Relaxed structures from a DFT study of K at the Σ9 (221)[1-10] symmetric tilt grain boundary in fcc Au

They can include metastable forms and reference structures, such as a clean host or a free molecule. Learned potentials proposed many of the starting structures, and made any amorphous part.

A slab (Au113K), relaxed in r2SCAN with the first 18 atoms held:
114
Lattice="8.7493 0 0 0 8.7493 0 0 0 38.35" pbc="T T F"
Au 0.727 2.721 17.349
Au 3.644 2.721 17.349
Au 6.56 2.721 17.349
Au 2.186 0.274 17.906
Au 5.102 0.274 17.906
Au 8.019 0.274 17.906
Au 0.727 6.65 18.566
Au 3.644 6.65 18.566
Au 6.56 6.65 18.566
Au 2.186 2.276 19.787
Au 5.102 2.276 19.787
Au 8.019 2.276 19.787
Au 0.727 4.649 20.447
Au 3.644 4.649 20.447
Au 6.56 4.649 20.447
Au 2.186 7.096 21.004
Au 5.102 7.096 21.004
Au 8.019 7.096 21.004
Au 0.703 6.42 6.497
Au 3.619 6.42 6.497
Au 6.535 6.419 6.499
Au 2.161 4.078 6.943
Au 5.077 4.078 6.944
Au 7.994 4.078 6.944
Au 0.703 1.793 7.592
Au 3.619 1.793 7.592
Au 6.535 1.793 7.593
Au 2.161 8.186 8.155
Au 5.078 8.186 8.156
Au 7.994 8.187 8.154
Au 0.701 5.669 9.166
Au 3.617 5.67 9.166
Au 6.534 5.669 9.167
Au 2.16 3.214 9.753
Au 5.076 3.213 9.753
Au 7.993 3.213 9.753
Au 0.705 0.764 10.353
Au 3.621 0.764 10.352
Au 6.538 0.764 10.353
Au 2.162 7.144 11.103
Au 5.078 7.143 11.103
Au 7.995 7.143 11.103
Au 0.71 4.652 11.823
Au 3.627 4.653 11.823
Au 6.543 4.653 11.823
Au 2.172 2.211 12.458
Au 5.087 2.211 12.458
Au 8.004 2.211 12.458
Au 0.714 8.538 13.151
Au 3.63 8.538 13.152
Au 6.546 8.538 13.15
Au 2.175 6.084 13.847
Au 5.092 6.084 13.848
Au 8.008 6.083 13.849
Au 0.72 3.669 14.568
Au 3.636 3.669 14.569
Au 6.553 3.669 14.568
Au 2.178 1.25 15.193
Au 5.095 1.25 15.193
Au 8.011 1.25 15.193
Au 0.722 7.527 15.86
Au 3.638 7.526 15.86
Au 6.555 7.527 15.859
Au 2.185 5.077 16.673
Au 5.102 5.077 16.671
Au 8.018 5.076 16.673
Au 0.727 0.702 21.685
Au 3.643 0.703 21.683
Au 6.559 0.703 21.675
Au 2.18 3.152 22.492
Au 5.095 3.154 22.494
Au 8.016 3.153 22.493
Au 0.722 5.623 23.164
Au 3.636 5.624 23.164
Au 6.553 5.62 23.159
Au 2.179 8.04 23.786
Au 5.095 8.042 23.78
Au 8.011 8.043 23.779
Au 0.721 1.713 24.506
Au 3.629 1.713 24.506
Au 6.55 1.715 24.498
Au 2.17 4.163 25.211
Au 5.082 4.16 25.208
Au 8.006 4.16 25.206
Au 0.716 6.578 25.906
Au 3.623 6.578 25.908
Au 6.546 6.58 25.88
Au 2.169 0.259 26.528
Au 5.078 0.277 26.507
Au 8.008 0.277 26.509
Au 0.709 2.763 27.261
Au 3.613 2.765 27.261
Au 6.536 2.776 27.256
Au 5.073 5.143 28.002
Au 8.001 5.142 28.001
Au 2.162 5.151 28.066
Au 0.732 7.545 28.634
Au 3.586 7.544 28.638
Au 6.534 7.585 28.555
Au 2.159 1.268 29.172
Au 5.087 1.262 29.161
Au 7.98 1.264 29.162
Au 0.708 3.884 30.163
Au 3.614 3.886 30.165
Au 6.536 3.89 30.216
Au 5.06 6.237 30.742
Au 8.013 6.236 30.74
Au 0.732 8.51 31.324
Au 3.592 8.511 31.328
Au 6.536 8.521 31.381
Au 2.161 2.136 31.82
Au 5.073 2.128 31.821
Au 7.999 2.128 31.822
K 2.161 5.681 32.666

A slab (Au113K), relaxed in r2SCAN with the first 18 atoms held:
114
Lattice="8.7493 0 0 0 8.7493 0 0 0 38.35" pbc="T T F"
Au 0.727 2.721 17.349
Au 3.644 2.721 17.349
Au 6.56 2.721 17.349
Au 2.186 0.274 17.906
Au 5.102 0.274 17.906
Au 8.019 0.274 17.906
Au 0.727 6.65 18.566
Au 3.644 6.65 18.566
Au 6.56 6.65 18.566
Au 2.186 2.276 19.787
Au 5.102 2.276 19.787
Au 8.019 2.276 19.787
Au 0.727 4.649 20.447
Au 3.644 4.649 20.447
Au 6.56 4.649 20.447
Au 2.186 7.096 21.004
Au 5.102 7.096 21.004
Au 8.019 7.096 21.004
Au 0.705 6.424 6.498
Au 3.622 6.424 6.498
Au 6.539 6.424 6.498
Au 2.164 4.082 6.948
Au 7.997 4.082 6.948
Au 5.08 4.083 6.95
Au 0.706 1.797 7.594
Au 3.622 1.797 7.595
Au 6.539 1.797 7.596
Au 2.164 8.189 8.156
Au 5.081 8.19 8.155
Au 7.997 8.189 8.157
Au 0.701 5.672 9.166
Au 3.617 5.672 9.166
Au 6.533 5.672 9.166
Au 2.161 3.215 9.754
Au 5.077 3.215 9.755
Au 7.994 3.216 9.754
Au 0.705 0.766 10.353
Au 3.622 0.765 10.353
Au 6.538 0.765 10.354
Au 2.162 7.145 11.103
Au 5.078 7.145 11.104
Au 7.995 7.145 11.103
Au 0.71 4.654 11.823
Au 3.627 4.655 11.824
Au 6.543 4.655 11.823
Au 2.171 2.212 12.459
Au 5.087 2.212 12.459
Au 8.004 2.212 12.459
Au 0.713 8.539 13.152
Au 3.629 8.54 13.151
Au 6.546 8.54 13.151
Au 2.175 6.085 13.848
Au 5.092 6.085 13.848
Au 8.008 6.085 13.848
Au 0.719 3.67 14.57
Au 3.636 3.669 14.568
Au 6.553 3.669 14.568
Au 2.178 1.251 15.193
Au 5.094 1.25 15.193
Au 8.011 1.251 15.193
Au 0.722 7.527 15.86
Au 3.638 7.527 15.859
Au 6.555 7.528 15.859
Au 2.185 5.077 16.672
Au 5.101 5.077 16.671
Au 8.017 5.078 16.673
Au 0.726 0.703 21.682
Au 3.642 0.704 21.683
Au 6.561 0.703 21.682
Au 2.179 3.152 22.495
Au 5.096 3.152 22.492
Au 8.014 3.151 22.495
Au 0.72 5.628 23.155
Au 3.636 5.629 23.16
Au 6.554 5.629 23.159
Au 2.176 8.05 23.786
Au 5.095 8.047 23.782
Au 8.014 8.049 23.788
Au 0.717 1.714 24.516
Au 3.631 1.713 24.509
Au 6.551 1.713 24.508
Au 2.165 4.168 25.198
Au 5.087 4.168 25.197
Au 8.01 4.169 25.198
Au 0.711 6.604 25.9
Au 3.624 6.595 25.89
Au 6.548 6.594 25.888
Au 2.16 0.285 26.545
Au 5.084 0.286 26.522
Au 8.007 0.286 26.545
Au 3.609 2.779 27.247
Au 6.546 2.777 27.245
Au 0.704 2.763 27.273
Au 2.15 5.147 27.977
Au 8.006 5.145 27.977
Au 5.079 5.156 27.983
Au 3.616 7.602 28.59
Au 6.537 7.601 28.589
Au 0.703 7.634 28.676
Au 2.148 1.292 29.229
Au 5.076 1.309 29.166
Au 8.003 1.292 29.227
Au 0.706 3.816 30.215
Au 3.636 3.778 30.166
Au 6.527 3.777 30.163
Au 2.162 6.191 30.686
Au 7.995 6.189 30.683
Au 5.08 6.16 30.756
Au 3.591 8.461 31.356
Au 6.57 8.461 31.356
Au 2.123 2.03 31.886
Au 5.081 2.013 31.853
Au 8.042 2.027 31.883
K 0.706 7.948 33.154
